Relaxed structures from a DFT study of an extra O atom in amorphous TiN

They can include metastable forms, forms that only their symmetry keeps from distorting, and reference structures, such as a clean host or a free molecule. Many lattices were held, and may come from another functional. Learned potentials proposed many of the starting structures, and made any amorphous part.

A cell of the glass with one added O atom (60 N, 1 O and 60 Ti atoms), relaxed in r2SCAN:
121
Lattice="11.0382 0.2259 -0.02 0.2262 10.638 0.0944 -0.0245 0.095 10.9159" pbc="T T T"
Ti 9.218 7.754 0.299
N 7.258 8.877 0.252
Ti 5.414 9.934 0.303
N 3.597 0.663 0.414
Ti 6.394 4.536 0.361
N 2.21 4.029 0.544
N 10.172 5.857 0.537
Ti 3.185 7.809 0.668
N 1.598 8.867 0.729
N 9.729 9.667 0.682
Ti 1.793 0.125 0.93
Ti 10.064 0.991 0.875
N 5.168 2.979 0.936
Ti 1.294 5.732 0.905
N 10.655 3.005 1.228
Ti 6.405 7.268 1.184
N 7.89 3.92 1.545
Ti 3.827 4.485 1.604
N 4.794 8.445 1.719
N 2.909 6.328 1.977
Ti 11.172 9 1.986
Ti 7.932 10.029 1.992
Ti 4.127 1.582 2.195
Ti 6.709 2.344 2.166
N 5.573 5.472 2.15
N 8.096 6.993 2.203
Ti 1.327 3.214 2.325
N 5.939 0.412 2.359
N 8.512 1.295 2.362
Ti 9.979 6.222 2.513
N 0.638 10.643 2.519
Ti 9.383 3.079 2.634
N 0.766 5.027 2.757
N 3.256 3.335 3.061
Ti 7.357 5.198 3.127
Ti 4.453 6.862 3.106
Ti 5.132 9.583 3.364
N 10.857 7.747 3.5
Ti 9.919 0.452 3.633
Ti 1.614 6.646 3.668
N 3.47 0.582 3.842
N 9.335 4.694 3.803
N 2.652 8.412 3.808
N 8.786 9.634 3.756
Ti 7.569 8.07 4.046
N 0.575 2.329 4.062
N 6.799 3.095 4.112
Ti 4.975 3.876 4.127
Ti 7.234 0.807 4.262
Ti 2.018 10.157 4.306
Ti 0.166 4.292 4.587
Ti 2.635 2.453 4.684
N 5.531 7.967 4.661
O 7.51 6.191 4.799
N 3.837 5.877 4.877
N 8.927 1.597 5.129
Ti 10.184 8.713 5.142
N 1.076 5.884 5.333
N 11.16 10.493 5.275
Ti 8.471 3.608 5.374
Ti 3.647 8.171 5.508
N 4.483 2.6 5.617
Ti 5.64 6.162 5.634
Ti 10.765 1.964 5.721
Ti 4.213 0.45 5.771
N 8.441 8.398 6.072
N 2.685 9.871 6.125
N 6.283 0.506 6.228
N 2.129 3.534 6.243
N 10.287 4.036 6.349
Ti 6.271 2.578 6.436
Ti 6.453 8.997 6.393
Ti 2.71 5.579 6.518
N 7.123 4.52 6.724
Ti 7.9 6.502 6.724
Ti 10.878 6.169 6.785
N 11.15 8.194 6.93
Ti 8.228 0.391 7.037
Ti 0.744 9.895 7.102
N 3.108 7.466 7.317
N 0.62 1.331 7.485
Ti 3.679 2.912 7.505
N 6.16 7 7.53
N 8.375 2.259 7.637
Ti 0.8 3.401 7.697
N 3.669 0.746 7.787
Ti 8.902 4.187 8.027
N 4.033 4.955 7.986
Ti 3.509 9.37 7.961
N 1.152 5.438 8.143
N 9.243 6.233 8.061
Ti 9.43 8.421 8.128
Ti 5.592 0.229 8.269
N 5.492 2.687 8.334
N 7.494 9.562 8.281
Ti 6.036 4.815 8.452
N 9.971 10.35 8.469
Ti 1.414 7.479 8.551
Ti 4.346 6.845 8.81
Ti 1.923 0.916 8.864
Ti 10.044 1.625 8.915
N 1.825 9.498 8.873
N 2.45 2.822 9.155
Ti 7.233 2.294 9.276
N 10.448 3.698 9.282
Ti 6.643 8.064 9.336
Ti 2.547 4.826 9.455
N 4.871 9.026 9.458
N 7.571 4.246 9.642
Ti 10.571 5.86 9.553
N 10.724 7.86 9.706
Ti 8.241 10.384 10.047
N 6.094 0.836 10.129
N 2.752 6.706 10.126
Ti 0.192 9.513 10.054
Ti 4.538 2.189 10.234
N 5.956 6.395 10.289
N 0.532 0.893 10.401
N 8.69 1.761 10.491
Ti 0.855 2.925 10.561
Ti 9.091 3.738 10.859

A cell of the glass with one added O atom (60 N, 1 O and 60 Ti atoms), relaxed in r2SCAN:
121
Lattice="10.8722 -0.0837 -0.251 -0.084 10.8625 -0.0064 -0.2548 -0.0073 11.0238" pbc="T T T"
N 6.954 6.139 -0.114
N 0.852 8.447 0.125
Ti 5.518 4.786 0.303
Ti 7.349 10.541 0.413
N -0.016 0.631 0.48
N 5.677 0.495 0.648
Ti 10.181 2.525 0.647
Ti 10.312 9.439 0.632
Ti 4.209 1.854 0.748
N 3.579 3.837 0.69
N 9.362 4.45 0.676
N 8.372 1.593 0.945
N 1.495 5.819 0.908
Ti 2.68 9.156 1.048
Ti 5.33 7.707 1.174
N 9.345 7.67 1.239
N 5.955 3.038 1.329
N 2.715 0.371 1.375
Ti 1.817 3.95 1.44
Ti 8.092 6.152 1.615
Ti 7.817 3.411 1.867
Ti 0.288 6.94 1.922
N 4.834 5.903 1.964
Ti 0.927 0.621 2.308
N 6.886 7.672 2.446
N 1.8 8.005 2.443
N 4.274 9.108 2.413
Ti 2.951 6.325 2.527
N 10.149 10.09 2.527
Ti 6.11 1.232 2.595
Ti 4.518 3.909 2.616
Ti 8.963 0.828 2.749
N 0.472 2.601 2.66
N 7.363 10.383 2.669
Ti 8.546 8.745 2.787
Ti 3.693 0.092 3.142
N 4.115 2.028 3.091
Ti 10.069 3.924 3.305
N 2.648 4.456 3.28
N 8.021 5.07 3.276
N 7.612 2.207 3.523
Ti 5.901 9.176 3.487
N -0.109 5.854 3.631
Ti 6.128 6.163 3.622
Ti 2.256 2.58 3.899
N 1.8 10.715 3.985
Ti 2.469 8.656 4.168
N 5.519 0.248 4.427
N 5.47 4.343 4.357
N 3.16 6.804 4.531
O 8.773 8.053 4.556
Ti 0.006 10.052 4.631
Ti 7.386 3.819 4.736
Ti 9.123 6.143 4.755
N 9.384 0.434 4.891
Ti 7.386 0.824 5.049
N 6.013 7.758 4.992
N 0.761 8.261 4.95
N 9.593 3.519 5.141
Ti 3.61 4.879 5.117
Ti 1.121 6.29 5.069
Ti 4.889 2.367 5.219
N 1.423 2.043 5.575
Ti 10.453 1.941 5.786
Ti 2.343 0.204 5.949
Ti 4.338 7.599 5.92
N 3.449 9.338 6.01
N 6.908 2.393 6.168
N 7.955 5.345 6.166
N 1.985 4.87 6.283
N 10.561 6.285 6.282
Ti 7.381 8.286 6.388
Ti 5.032 10.547 6.456
N 0.452 10.441 6.616
N 3.959 1.302 6.683
N 7.156 10.346 6.741
N 4.35 4.029 6.791
Ti 0.237 8.334 6.837
Ti 9.268 10.406 6.812
Ti 2.528 2.924 6.921
Ti 8.453 3.654 7.183
N 9.295 8.42 7.242
N 9.406 1.529 7.622
Ti 0.532 4.924 7.575
Ti 8.996 6.365 7.59
Ti 7.425 1.34 7.831
N 4.079 7.258 7.797
Ti 3.293 5.496 7.894
N 6.864 7.656 8.182
Ti 3.188 8.955 8.199
Ti 5.272 3.628 8.423
N 9.718 4.41 8.48
N 1.241 8.399 8.534
N 4.862 10.228 8.487
Ti 1.068 10.622 8.471
Ti 3.659 1.015 8.643
N 1.812 1.876 8.681
N 7.194 3.279 8.835
Ti 6.814 9.64 8.751
Ti -0.038 2.643 8.888
N 1.622 5.462 9.154
Ti 10.278 8.329 9.205
N 4.592 5.142 9.423
Ti 5.314 7.104 9.415
Ti 9.477 0.388 9.595
N 7.33 0.576 9.616
N 9.304 6.618 9.596
N 4.613 2.344 9.768
Ti 2.6 3.559 9.839
N 2.598 10.443 9.788
Ti 8.08 4.772 9.984
N 8.765 9.468 10.083
Ti 1.842 7.164 10.255
Ti -0.058 5.049 10.369
Ti 4.506 9.952 10.42
Ti 6.568 2.162 10.548
Ti 7.923 7.701 10.497
N 3.573 7.996 10.6
Ti 1.495 1.084 10.707
N 0.714 3.177 10.745
N 6.12 8.782 10.656
